Relaxed structures from a DFT study of Sn on Si's site at the intrinsic stacking fault on (111) in Si (Fd-3m)

They can include metastable forms, forms that only their symmetry keeps from distorting, and reference structures, such as a clean host or a free molecule. Many lattices were held, and may come from another functional. Learned potentials proposed many of the starting structures, and made any amorphous part.

A periodic cell with the fault and a point defect at one site (191 Si and 1 Sn atoms), relaxed in r2SCAN:
192
Lattice="11.54 -6.6626 0 0 13.3252 0 0 0 25.1684" pbc="T T T"
Si 5.776 -3.333 2.333
Si 9.598 -3.293 2.335
Sn 0 0.001 2.332
Si 3.889 -0.003 2.336
Si 7.694 0.001 2.331
Si 5.765 3.329 2.334
Si 9.593 3.296 2.335
Si 1.942 3.37 2.335
Si 0 6.669 2.334
Si 3.847 6.663 2.331
Si 7.651 6.66 2.335
Si 1.948 9.959 2.336
Si 7.697 -4.443 3.122
Si 5.797 -1.117 3.12
Si 9.61 -1.084 3.121
Si 3.844 2.22 3.122
Si 7.674 2.203 3.121
Si 5.745 5.546 3.12
Si 1.931 5.579 3.121
Si 0 8.887 3.122
Si 3.867 8.865 3.12
Si 2.064 -1.191 3.177
Si 0.001 2.384 3.178
Si 9.477 5.471 3.178
Si 7.691 -4.439 5.478
Si 1.948 -1.123 5.511
Si 5.772 -1.11 5.478
Si 9.617 -1.106 5.479
Si 3.849 2.224 5.478
Si 7.69 2.221 5.479
Si 0 2.251 5.512
Si 9.592 5.539 5.512
Si 1.923 5.557 5.478
Si 5.767 5.552 5.478
Si -0.001 8.882 5.478
Si 3.849 8.884 5.478
Si 9.614 -5.549 6.26
Si 3.864 -2.229 6.289
Si 7.695 -2.218 6.263
Si 1.927 1.113 6.259
Si 5.77 1.11 6.264
Si 9.614 1.113 6.264
Si 3.845 4.445 6.264
Si 7.676 4.434 6.289
Si 0 4.463 6.289
Si 1.925 7.776 6.264
Si 5.77 7.773 6.263
Si 0 11.102 6.259
Si 9.616 -5.55 8.614
Si 3.857 -2.225 8.634
Si 7.694 -2.219 8.617
Si 1.923 1.113 8.614
Si 5.768 1.112 8.617
Si 9.615 1.114 8.617
Si 3.844 4.444 8.617
Si 7.682 4.438 8.635
Si -0.001 4.456 8.635
Si 1.923 7.777 8.617
Si 5.771 7.774 8.617
Si -0.001 11.106 8.614
Si 5.778 -3.334 9.415
Si 9.617 -3.328 9.406
Si 0 0.002 9.401
Si 3.846 0.001 9.406
Si 7.692 0.002 9.405
Si 1.922 3.334 9.406
Si 5.761 3.329 9.415
Si 9.615 3.334 9.406
Si -0.001 6.674 9.415
Si 3.846 6.665 9.405
Si 7.693 6.664 9.406
Si 1.924 9.996 9.406
Si 5.773 -3.331 11.783
Si 9.616 -3.329 11.776
Si 0 0.002 11.773
Si 3.846 0.003 11.776
Si 7.693 0.002 11.776
Si 1.924 3.333 11.777
Si 5.766 3.332 11.783
Si 9.617 3.333 11.776
Si 0 6.669 11.783
Si 3.846 6.665 11.776
Si 7.693 6.666 11.776
Si 1.922 9.996 11.776
Si 9.617 -5.55 12.568
Si 3.846 -2.218 12.564
Si 7.694 -2.218 12.57
Si 1.922 1.112 12.567
Si 5.769 1.111 12.57
Si 9.614 1.114 12.57
Si -0.001 4.444 12.565
Si 3.844 4.445 12.57
Si 7.693 4.444 12.565
Si 1.924 7.776 12.57
Si 5.77 7.773 12.57
Si -0.001 11.108 12.567
Si 9.617 -5.551 14.938
Si 3.845 -2.218 14.934
Si 7.693 -2.219 14.94
Si 1.923 1.112 14.938
Si 5.77 1.111 14.939
Si 9.616 1.112 14.94
Si 0 4.442 14.934
Si 3.846 4.444 14.94
Si 7.695 4.444 14.934
Si 1.924 7.775 14.94
Si 5.769 7.774 14.939
Si 0 11.107 14.938
Si 5.767 -3.328 15.721
Si 9.617 -3.329 15.725
Si 0 0.002 15.728
Si 3.846 0.001 15.724
Si 7.693 0.002 15.728
Si 1.923 3.333 15.725
Si 5.773 3.334 15.721
Si 9.616 3.334 15.725
Si 0 6.661 15.722
Si 3.847 6.664 15.728
Si 7.693 6.664 15.724
Si 1.924 9.996 15.725
Si 5.765 -3.328 18.071
Si 9.616 -3.331 18.077
Si 0 0 18.081
Si 3.847 0 18.076
Si 7.693 0 18.081
Si 1.924 3.332 18.077
Si 5.775 3.334 18.072
Si 9.616 3.331 18.077
Si 0 6.657 18.072
Si 3.847 6.663 18.081
Si 7.693 6.663 18.076
Si 1.924 9.994 18.077
Si 7.687 -4.437 18.848
Si 3.853 2.225 18.849
Si 0 8.876 18.849
Si 1.925 -1.111 18.861
Si 5.769 -1.11 18.862
Si 9.617 -1.111 18.863
Si 0 2.223 18.861
Si 7.694 2.222 18.863
Si 1.923 5.552 18.863
Si 5.771 5.553 18.862
Si 9.615 5.552 18.861
Si 3.846 8.884 18.862
Si 7.682 -4.435 21.197
Si 1.925 -1.112 21.215
Si 5.77 -1.109 21.218
Si 9.616 -1.111 21.218
Si 0 2.222 21.215
Si 3.859 2.228 21.198
Si 7.694 2.221 21.218
Si 1.924 5.551 21.218
Si 5.77 5.553 21.218
Si 9.616 5.551 21.215
Si 0 8.869 21.198
Si 3.846 8.883 21.218
Si 9.599 -5.542 21.975
Si 3.848 -2.222 22.002
Si 7.693 -2.221 22.001
Si 1.942 1.12 21.975
Si 5.771 1.111 22.001
Si 9.617 1.11 22.001
Si 0 4.442 22.003
Si 3.848 4.441 22.001
Si 7.693 4.442 22.002
Si 1.923 7.772 22.001
Si 5.77 7.774 22.001
Si 0.001 11.084 21.975
Si 9.597 -5.541 24.32
Si 1.944 1.122 24.32
Si 0 11.079 24.32
Si 3.851 -2.223 24.358
Si 7.696 -2.222 24.358
Si 5.768 1.11 24.358
Si 9.616 1.112 24.358
Si 0 4.445 24.358
Si 3.845 4.441 24.358
Si 7.69 4.44 24.358
Si 1.923 7.775 24.358
Si 5.772 7.772 24.357
Si 0.001 -0.001 24.969
Si 5.774 -3.333 25.146
Si 9.62 -3.331 25.145
Si 3.847 -0.004 25.145
Si 7.693 0 25.143
Si 1.921 3.332 25.144
Si 5.767 3.33 25.146
Si 9.614 3.333 25.144
Si 0 6.666 25.146
Si 3.847 6.663 25.142
Si 7.695 6.66 25.144
Si 1.927 9.996 25.145

A periodic cell with the fault and a point defect at one site (191 Si and 1 Sn atoms), relaxed in r2SCAN:
192
Lattice="11.54 -6.6626 0 0 13.3252 0 0 0 25.1684" pbc="T T T"
Si 5.767 -3.329 2.334
Si 9.614 -3.333 2.336
Si 3.847 0.005 2.336
Si 7.693 0.001 2.336
Si 1.926 3.33 2.336
Si 5.773 3.334 2.334
Si 9.62 3.33 2.335
Si -0.001 6.659 2.334
Si 3.846 6.663 2.336
Si 7.694 6.666 2.336
Si 1.92 9.992 2.336
Si 0.001 0 2.511
Si 7.69 -4.439 3.122
Si 5.769 -1.109 3.122
Si 9.616 -1.112 3.122
Si 3.851 2.224 3.122
Si 7.695 2.223 3.122
Si 1.923 5.551 3.122
Si 5.771 5.554 3.122
Si 0 8.879 3.122
Si 3.846 8.885 3.122
Si 1.946 -1.123 3.16
Si 0 2.246 3.16
Si 9.596 5.54 3.16
Si 7.693 -4.44 5.478
Si 1.94 -1.119 5.505
Si 5.771 -1.11 5.478
Si 9.617 -1.108 5.479
Si 0 2.241 5.505
Si 3.847 2.223 5.478
Si 7.692 2.222 5.479
Si 9.6 5.543 5.505
Si 1.922 5.554 5.479
Si 5.769 5.552 5.479
Si 0 8.883 5.478
Si 3.848 8.884 5.478
Si 9.615 -5.551 6.265
Si 3.859 -2.227 6.28
Si 7.694 -2.219 6.262
Si 1.925 1.112 6.265
Si 5.77 1.111 6.262
Si 9.615 1.112 6.262
Si 3.846 4.444 6.262
Si 7.681 4.436 6.281
Si 0 4.456 6.28
Si 1.924 7.775 6.262
Si 5.77 7.773 6.262
Si 0 11.103 6.265
Si 9.615 -5.55 8.617
Si 3.853 -2.223 8.628
Si 7.693 -2.219 8.615
Si 1.924 1.113 8.617
Si 5.769 1.111 8.616
Si 9.616 1.112 8.616
Si 3.846 4.443 8.616
Si 7.686 4.439 8.628
Si 0 4.45 8.628
Si 1.923 7.774 8.616
Si 5.77 7.774 8.615
Si 0 11.104 8.617
Si 5.775 -3.333 9.41
Si 9.616 -3.329 9.405
Si 0 0.001 9.402
Si 3.847 0.001 9.405
Si 7.693 0.001 9.403
Si 1.923 3.334 9.405
Si 5.765 3.33 9.41
Si 9.616 3.332 9.405
Si 0 6.67 9.41
Si 3.846 6.664 9.403
Si 7.692 6.664 9.405
Si 1.924 9.994 9.405
Si 5.772 -3.331 11.779
Si 9.616 -3.33 11.775
Si 0 0.001 11.773
Si 3.846 0.002 11.775
Si 7.693 0.002 11.775
Si 1.924 3.332 11.775
Si 5.768 3.331 11.779
Si 9.617 3.332 11.775
Si 0 6.667 11.779
Si 3.846 6.664 11.775
Si 7.693 6.665 11.775
Si 1.922 9.995 11.775
Si 9.617 -5.551 12.566
Si 3.846 -2.219 12.562
Si 7.694 -2.219 12.568
Si 1.922 1.111 12.566
Si 5.77 1.11 12.568
Si 9.615 1.112 12.568
Si -0.001 4.442 12.563
Si 3.845 4.444 12.568
Si 7.693 4.443 12.563
Si 1.924 7.775 12.568
Si 5.769 7.773 12.568
Si 0 11.106 12.566
Si 9.617 -5.551 14.937
Si 3.844 -2.219 14.931
Si 7.693 -2.219 14.938
Si 1.923 1.111 14.937
Si 5.77 1.111 14.938
Si 9.616 1.111 14.938
Si 0 4.44 14.931
Si 3.846 4.443 14.938
Si 7.696 4.444 14.931
Si 1.924 7.774 14.938
Si 5.769 7.774 14.938
Si 0 11.106 14.937
Si 5.766 -3.328 15.717
Si 9.617 -3.33 15.723
Si 0 0.001 15.727
Si 3.846 0 15.724
Si 7.693 0.001 15.726
Si 1.922 3.332 15.724
Si 5.774 3.335 15.718
Si 9.616 3.333 15.724
Si 0 6.659 15.718
Si 3.847 6.664 15.726
Si 7.694 6.663 15.723
Si 1.924 9.996 15.724
Si 5.761 -3.326 18.067
Si 9.616 -3.331 18.076
Si 0 0 18.081
Si 3.846 0.001 18.076
Si 7.693 0.001 18.079
Si 1.924 3.331 18.076
Si 5.778 3.337 18.067
Si 9.617 3.331 18.076
Si 0 6.653 18.067
Si 3.846 6.663 18.079
Si 7.693 6.664 18.076
Si 1.922 9.994 18.076
Si 7.682 -4.435 18.842
Si 3.858 2.228 18.842
Si 0 8.871 18.842
Si 1.924 -1.11 18.864
Si 5.769 -1.109 18.861
Si 9.616 -1.112 18.861
Si 0 2.222 18.864
Si 7.695 2.222 18.861
Si 1.924 5.551 18.861
Si 5.771 5.554 18.861
Si 9.616 5.553 18.864
Si 3.845 8.885 18.861
Si 7.676 -4.432 21.189
Si 1.926 -1.112 21.22
Si 5.77 -1.107 21.216
Si 9.614 -1.112 21.216
Si 0 2.224 21.22
Si 3.864 2.231 21.189
Si 7.695 2.221 21.216
Si 1.924 5.551 21.216
Si 5.77 5.555 21.216
Si 9.615 5.551 21.22
Si 0 8.864 21.189
Si 3.844 8.883 21.216
Si 9.592 -5.537 21.968
Si 3.85 -2.222 22.002
Si 7.69 -2.22 22.001
Si 1.949 1.125 21.968
Si 5.773 1.113 22.001
Si 9.617 1.108 22.001
Si 0 4.444 22.002
Si 3.85 4.444 22.001
Si 7.691 4.442 22.002
Si 1.923 7.77 22.001
Si 5.767 7.776 22.001
Si 0.001 11.076 21.968
Si 9.476 -5.471 24.301
Si 2.064 1.192 24.302
Si 0 10.942 24.302
Si 3.844 -2.219 24.358
Si 7.674 -2.202 24.359
Si 5.796 1.119 24.359
Si 9.61 1.085 24.359
Si 0 4.438 24.358
Si 7.697 4.444 24.358
Si 3.865 4.461 24.359
Si 1.929 7.747 24.359
Si 5.744 7.781 24.359
Si 5.765 -3.328 25.146
Si 9.592 -3.297 25.145
Sn 0 0 25.148
Si 3.89 0.004 25.145
Si 7.693 0 25.148
Si 5.776 3.336 25.146
Si 9.599 3.293 25.145
Si 1.948 3.366 25.145
Si -0.001 6.656 25.146
Si 3.847 6.663 25.148
Si 7.651 6.667 25.145
Si 1.942 9.955 25.145
